Relaxed structures: Pnnm FeAs2(010) on Fm-3m SrO(100)

7 cells of FeAs2(010) on 8 of SrO(100), with [100] along [001]; the film is strained by +2.8% and −1.8% in the plane and +0.4% along its normal. The learned potential PET-MAD placed the film on the substrate, for up to three pairs of terminations. DFT then relaxed up to 6 Å on each side of the interface, with the rest of the substrate held and the rest of the film rigid, and the same atoms of each slab alone.

The interface (112 As, 56 Fe, 56 O and 56 Sr atoms), relaxed in r2SCAN+rVV10:
280
Lattice="3.6408 3.6408 0 -14.5632 14.5632 0 0 0 56" pbc="T T F"
Sr 0 0 7.458
Sr -3.641 3.641 7.458
Sr 0 3.641 7.458
O -1.822 5.457 7.529
O 1.819 5.457 7.529
Sr -7.282 7.282 7.458
Sr -3.641 7.282 7.458
O -5.462 9.098 7.529
O -1.821 9.098 7.529
Sr -10.923 10.922 7.458
Sr -7.282 10.922 7.458
O -9.103 12.738 7.529
O -5.462 12.738 7.529
Sr -10.923 14.563 7.458
O -12.744 16.379 7.529
O -9.103 16.379 7.529
O -0.001 0.001 10.01
Sr -1.82 1.822 10.008
Sr 1.821 1.822 10.008
O -3.642 3.642 10.01
O -0.001 3.642 10.01
Sr -5.461 5.463 10.008
Sr -1.82 5.463 10.008
O -7.283 7.283 10.01
O -3.642 7.283 10.01
Sr -9.102 9.104 10.008
Sr -5.461 9.104 10.008
O -10.924 10.924 10.01
O -7.283 10.924 10.01
Sr -12.742 12.744 10.008
Sr -9.102 12.744 10.008
O -10.924 14.565 10.01
Sr 0 0 12.59
O -1.82 1.82 12.59
O 1.82 1.82 12.59
Sr -3.641 3.641 12.59
Sr 0 3.641 12.59
O -5.461 5.461 12.59
O -1.82 5.461 12.59
Sr -7.282 7.282 12.59
Sr -3.641 7.282 12.59
O -9.102 9.102 12.59
O -5.461 9.102 12.59
Sr -10.922 10.922 12.59
Sr -7.282 10.922 12.59
O -12.743 12.743 12.59
O -9.102 12.743 12.59
Sr -10.922 14.563 12.59
O 0 0 15.164
Sr -1.82 1.82 15.164
Sr 1.82 1.82 15.164
O -3.641 3.641 15.164
O 0 3.641 15.164
Sr -5.461 5.461 15.164
Sr -1.82 5.461 15.164
O -7.282 7.282 15.164
O -3.641 7.282 15.164
Sr -9.102 9.102 15.164
Sr -5.461 9.102 15.164
O -10.922 10.922 15.164
O -7.282 10.922 15.164
Sr -12.743 12.743 15.164
Sr -9.102 12.743 15.164
O -10.922 14.563 15.164
Sr 0 0 17.739
O -1.82 1.82 17.739
O 1.82 1.82 17.739
Sr -3.641 3.641 17.739
Sr 0 3.641 17.739
O -5.461 5.461 17.739
O -1.82 5.461 17.739
Sr -7.282 7.282 17.739
Sr -3.641 7.282 17.739
O -9.102 9.102 17.739
O -5.461 9.102 17.739
Sr -10.922 10.922 17.739
Sr -7.282 10.922 17.739
O -12.743 12.743 17.739
O -9.102 12.743 17.739
Sr -10.922 14.563 17.739
O -0.002 3.637 20.316
O 3.628 3.626 20.342
Sr -1.829 5.451 20.297
Sr 1.817 5.453 20.303
O -3.643 7.278 20.312
O -0.012 7.268 20.326
Sr -5.473 9.094 20.308
Sr -1.827 9.097 20.3
O -7.283 10.92 20.335
O -3.654 10.909 20.337
Sr -9.113 12.731 20.323
Sr -5.467 12.739 20.318
O -10.924 14.561 20.339
Sr -12.75 16.37 20.312
Sr -9.104 16.377 20.321
O -7.295 14.548 20.354
O -1.826 1.833 22.766
O 1.769 1.793 22.782
Sr -0.016 3.636 22.845
O -1.86 5.423 22.764
O -5.449 5.456 22.763
Sr -3.646 7.264 22.838
O -5.486 9.048 22.777
O -9.083 9.096 22.786
O -9.139 12.699 22.794
O -12.742 12.756 22.789
Sr 3.614 3.627 22.914
Sr -0.017 7.265 22.889
Sr -7.279 10.908 22.879
Sr -3.651 10.894 22.908
Sr -7.303 14.537 22.932
Sr -10.931 14.563 22.885
As -1.097 6.066 25.922
As -5.263 10.225 25.923
As -9.408 14.363 25.942
As -11.507 16.468 25.925
As 0.991 3.959 25.975
As -3.202 8.15 25.98
As -7.369 12.323 25.95
Fe -1.169 3.907 26.946
Fe -3.257 5.993 26.948
Fe -7.418 10.16 26.938
Fe -11.57 14.312 26.937
Fe 0.904 1.819 26.96
Fe -5.344 8.07 26.958
Fe -9.507 12.223 26.964
As -1.336 1.663 27.635
As -3.426 3.736 27.626
As -5.501 5.829 27.636
As -7.597 7.906 27.625
As -9.665 9.981 27.63
As -11.751 12.064 27.628
As -13.822 14.131 27.625
As 1.522 2.44 29.026
As -0.559 4.527 29.018
As -2.638 6.605 29.019
As -4.725 8.688 29.025
As -6.801 10.768 29.013
As -8.886 12.844 29.028
As -10.961 14.928 29.011
Fe 1.644 4.648 29.817
Fe -0.434 6.731 29.817
Fe -2.517 8.809 29.817
Fe -4.598 10.893 29.817
Fe -6.678 12.969 29.817
Fe -8.76 15.051 29.817
Fe -10.836 17.13 29.817
As 0.203 1.124 30.647
As -1.876 3.208 30.644
As -3.957 5.288 30.644
As -6.04 7.368 30.646
As -8.118 9.45 30.642
As -10.201 11.527 30.648
As -12.278 13.61 30.641
As 0.994 4.001 31.976
As -1.087 6.082 31.976
As -3.167 8.162 31.976
As -5.247 10.242 31.976
As -7.328 12.323 31.976
As -9.408 14.403 31.976
As -11.489 16.484 31.976
Fe 0.865 1.786 32.801
Fe -1.216 3.867 32.801
Fe -3.296 5.947 32.801
Fe -5.377 8.028 32.801
Fe -7.457 10.108 32.801
Fe -9.537 12.189 32.801
Fe -11.618 14.269 32.801
As -1.348 1.657 33.628
As -3.429 3.738 33.628
As -5.509 5.818 33.628
As -7.589 7.899 33.628
As -9.67 9.979 33.628
As -11.75 12.059 33.628
As -13.831 14.14 33.628
As 1.512 2.44 34.96
As -0.568 4.52 34.96
As -2.649 6.601 34.96
As -4.729 8.681 34.96
As -6.81 10.761 34.96
As -8.89 12.842 34.96
As -10.971 14.922 34.96
Fe 1.645 4.646 35.788
Fe -0.435 6.727 35.788
Fe -2.516 8.807 35.788
Fe -4.596 10.888 35.788
Fe -6.677 12.968 35.788
Fe -8.757 15.049 35.788
Fe -10.838 17.129 35.788
As 0.217 1.138 36.612
As -1.863 3.219 36.612
As -3.943 5.299 36.612
As -6.024 7.38 36.612
As -8.104 9.46 36.612
As -10.185 11.541 36.612
As -12.265 13.621 36.612
As 0.994 4.001 37.949
As -1.087 6.082 37.949
As -3.167 8.162 37.949
As -5.247 10.242 37.949
As -7.328 12.323 37.949
As -9.408 14.403 37.949
As -11.489 16.484 37.949
Fe 0.865 1.786 38.774
Fe -1.216 3.867 38.774
Fe -3.296 5.947 38.774
Fe -5.377 8.028 38.774
Fe -7.457 10.108 38.774
Fe -9.537 12.189 38.774
Fe -11.618 14.269 38.774
As -1.348 1.657 39.601
As -3.429 3.738 39.601
As -5.509 5.818 39.601
As -7.589 7.899 39.601
As -9.67 9.979 39.601
As -11.75 12.059 39.601
As -13.831 14.14 39.601
As 1.512 2.44 40.933
As -0.568 4.52 40.933
As -2.649 6.601 40.933
As -4.729 8.681 40.933
As -6.81 10.761 40.933
As -8.89 12.842 40.933
As -10.971 14.922 40.933
Fe 1.645 4.646 41.761
Fe -0.435 6.727 41.761
Fe -2.516 8.807 41.761
Fe -4.596 10.888 41.761
Fe -6.677 12.968 41.761
Fe -8.757 15.049 41.761
Fe -10.838 17.129 41.761
As 0.217 1.138 42.585
As -1.863 3.219 42.585
As -3.943 5.299 42.585
As -6.024 7.38 42.585
As -8.104 9.46 42.585
As -10.185 11.541 42.585
As -12.265 13.621 42.585
As 0.985 3.985 43.899
As -1.096 6.066 43.899
As -3.176 8.146 43.899
As -5.257 10.227 43.899
As -7.337 12.307 43.899
As -9.418 14.388 43.899
As -11.498 16.468 43.899
Fe 0.868 1.789 44.723
Fe -1.212 3.87 44.723
Fe -3.293 5.95 44.723
Fe -5.373 8.031 44.723
Fe -7.454 10.111 44.723
Fe -9.534 12.192 44.723
Fe -11.614 14.272 44.723
As -1.341 1.661 45.523
As -3.421 3.742 45.523
As -5.502 5.822 45.523
As -7.582 7.903 45.523
As -9.662 9.983 45.523
As -11.743 12.064 45.523
As -13.823 14.144 45.523
As 1.536 2.458 46.889
As -0.544 4.538 46.889
As -2.625 6.619 46.889
As -4.705 8.699 46.889
As -6.786 10.78 46.889
As -8.866 12.86 46.889
As -10.947 14.941 46.889
Fe 1.694 4.694 47.597
Fe -0.386 6.774 47.597
Fe -2.466 8.855 47.597
Fe -4.547 10.935 47.597
Fe -6.627 13.016 47.597
Fe -8.708 15.096 47.597
Fe -10.788 17.177 47.597
As 0.216 1.138 48.553
As -1.864 3.219 48.553
As -3.945 5.299 48.553
As -6.025 7.38 48.553
As -8.106 9.46 48.553
As -10.186 11.54 48.553
As -12.266 13.621 48.553

The strained slab of Pnnm FeAs2(010) alone (112 As and 56 Fe atoms), relaxed in r2SCAN+rVV10:
168
Lattice="3.6408 3.6408 0 -14.5632 14.5632 0 0 0 35.84" pbc="T T F"
As 0.944 3.946 6.58
As -1.136 6.027 6.58
As -3.217 8.107 6.58
As -5.297 10.188 6.58
As -7.377 12.268 6.58
As -9.458 14.349 6.58
As -11.538 16.429 6.58
Fe 0.873 1.795 7.595
Fe -1.207 3.876 7.595
Fe -3.288 5.956 7.595
Fe -5.368 8.036 7.595
Fe -7.448 10.117 7.595
Fe -9.529 12.197 7.595
Fe -11.609 14.278 7.595
As -1.383 1.619 8.259
As -3.464 3.699 8.259
As -5.544 5.78 8.259
As -7.625 7.86 8.259
As -9.705 9.941 8.259
As -11.786 12.021 8.259
As -13.866 14.102 8.259
As 1.49 2.412 9.658
As -0.59 4.492 9.658
As -2.671 6.573 9.658
As -4.751 8.653 9.658
As -6.831 10.734 9.658
As -8.912 12.814 9.658
As -10.992 14.895 9.658
Fe 1.614 4.616 10.458
Fe -0.467 6.696 10.458
Fe -2.547 8.777 10.458
Fe -4.628 10.857 10.458
Fe -6.708 12.938 10.458
Fe -8.789 15.018 10.458
Fe -10.869 17.099 10.458
As 0.174 1.095 11.282
As -1.907 3.175 11.282
As -3.987 5.256 11.282
As -6.068 7.336 11.282
As -8.148 9.416 11.282
As -10.229 11.497 11.282
As -12.309 13.577 11.282
As 0.964 3.969 12.615
As -1.116 6.05 12.615
As -3.196 8.13 12.615
As -5.277 10.211 12.615
As -7.357 12.291 12.615
As -9.438 14.371 12.615
As -11.518 16.452 12.615
Fe 0.835 1.754 13.44
Fe -1.245 3.835 13.44
Fe -3.326 5.915 13.44
Fe -5.406 7.996 13.44
Fe -7.487 10.076 13.44
Fe -9.567 12.157 13.44
Fe -11.648 14.237 13.44
As -1.378 1.625 14.267
As -3.458 3.706 14.267
As -5.538 5.786 14.267
As -7.619 7.867 14.267
As -9.699 9.947 14.267
As -11.78 12.028 14.267
As -13.86 14.108 14.267
As 1.482 2.408 15.599
As -0.598 4.488 15.599
As -2.679 6.569 15.599
As -4.759 8.649 15.599
As -6.84 10.73 15.599
As -8.92 12.81 15.599
As -11 14.89 15.599
Fe 1.616 4.615 16.428
Fe -0.465 6.695 16.428
Fe -2.545 8.776 16.428
Fe -4.626 10.856 16.428
Fe -6.706 12.937 16.428
Fe -8.787 15.017 16.428
Fe -10.867 17.097 16.428
As 0.188 1.107 17.251
As -1.893 3.187 17.251
As -3.973 5.268 17.251
As -6.053 7.348 17.251
As -8.134 9.428 17.251
As -10.214 11.509 17.251
As -12.295 13.589 17.251
As 0.964 3.969 18.588
As -1.116 6.05 18.588
As -3.196 8.13 18.588
As -5.277 10.211 18.588
As -7.357 12.291 18.588
As -9.438 14.371 18.588
As -11.518 16.452 18.588
Fe 0.835 1.754 19.413
Fe -1.245 3.835 19.413
Fe -3.326 5.915 19.413
Fe -5.406 7.996 19.413
Fe -7.487 10.076 19.413
Fe -9.567 12.157 19.413
Fe -11.648 14.237 19.413
As -1.378 1.625 20.24
As -3.458 3.706 20.24
As -5.538 5.786 20.24
As -7.619 7.867 20.24
As -9.699 9.947 20.24
As -11.78 12.028 20.24
As -13.86 14.108 20.24
As 1.482 2.408 21.572
As -0.598 4.488 21.572
As -2.679 6.569 21.572
As -4.759 8.649 21.572
As -6.84 10.73 21.572
As -8.92 12.81 21.572
As -11 14.89 21.572
Fe 1.616 4.615 22.401
Fe -0.465 6.695 22.401
Fe -2.545 8.776 22.401
Fe -4.626 10.856 22.401
Fe -6.706 12.937 22.401
Fe -8.787 15.017 22.401
Fe -10.867 17.097 22.401
As 0.188 1.107 23.224
As -1.893 3.187 23.224
As -3.973 5.268 23.224
As -6.053 7.348 23.224
As -8.134 9.428 23.224
As -10.214 11.509 23.224
As -12.295 13.589 23.224
As 0.955 3.954 24.538
As -1.125 6.034 24.538
As -3.206 8.114 24.538
As -5.286 10.195 24.538
As -7.367 12.275 24.538
As -9.447 14.356 24.538
As -11.527 16.436 24.538
Fe 0.839 1.758 25.362
Fe -1.242 3.838 25.362
Fe -3.322 5.918 25.362
Fe -5.403 7.999 25.362
Fe -7.483 10.079 25.362
Fe -9.564 12.16 25.362
Fe -11.644 14.24 25.362
As -1.37 1.63 26.162
As -3.451 3.71 26.162
As -5.531 5.791 26.162
As -7.612 7.871 26.162
As -9.692 9.951 26.162
As -11.773 12.032 26.162
As -13.853 14.112 26.162
As 1.506 2.426 27.529
As -0.574 4.506 27.529
As -2.654 6.587 27.529
As -4.735 8.667 27.529
As -6.815 10.748 27.529
As -8.896 12.828 27.529
As -10.976 14.909 27.529
Fe 1.665 4.662 28.236
Fe -0.416 6.743 28.236
Fe -2.496 8.823 28.236
Fe -4.576 10.904 28.236
Fe -6.657 12.984 28.236
Fe -8.737 15.065 28.236
Fe -10.818 17.145 28.236
As 0.187 1.106 29.192
As -1.894 3.187 29.192
As -3.974 5.267 29.192
As -6.055 7.348 29.192
As -8.135 9.428 29.192
As -10.216 11.509 29.192
As -12.296 13.589 29.192
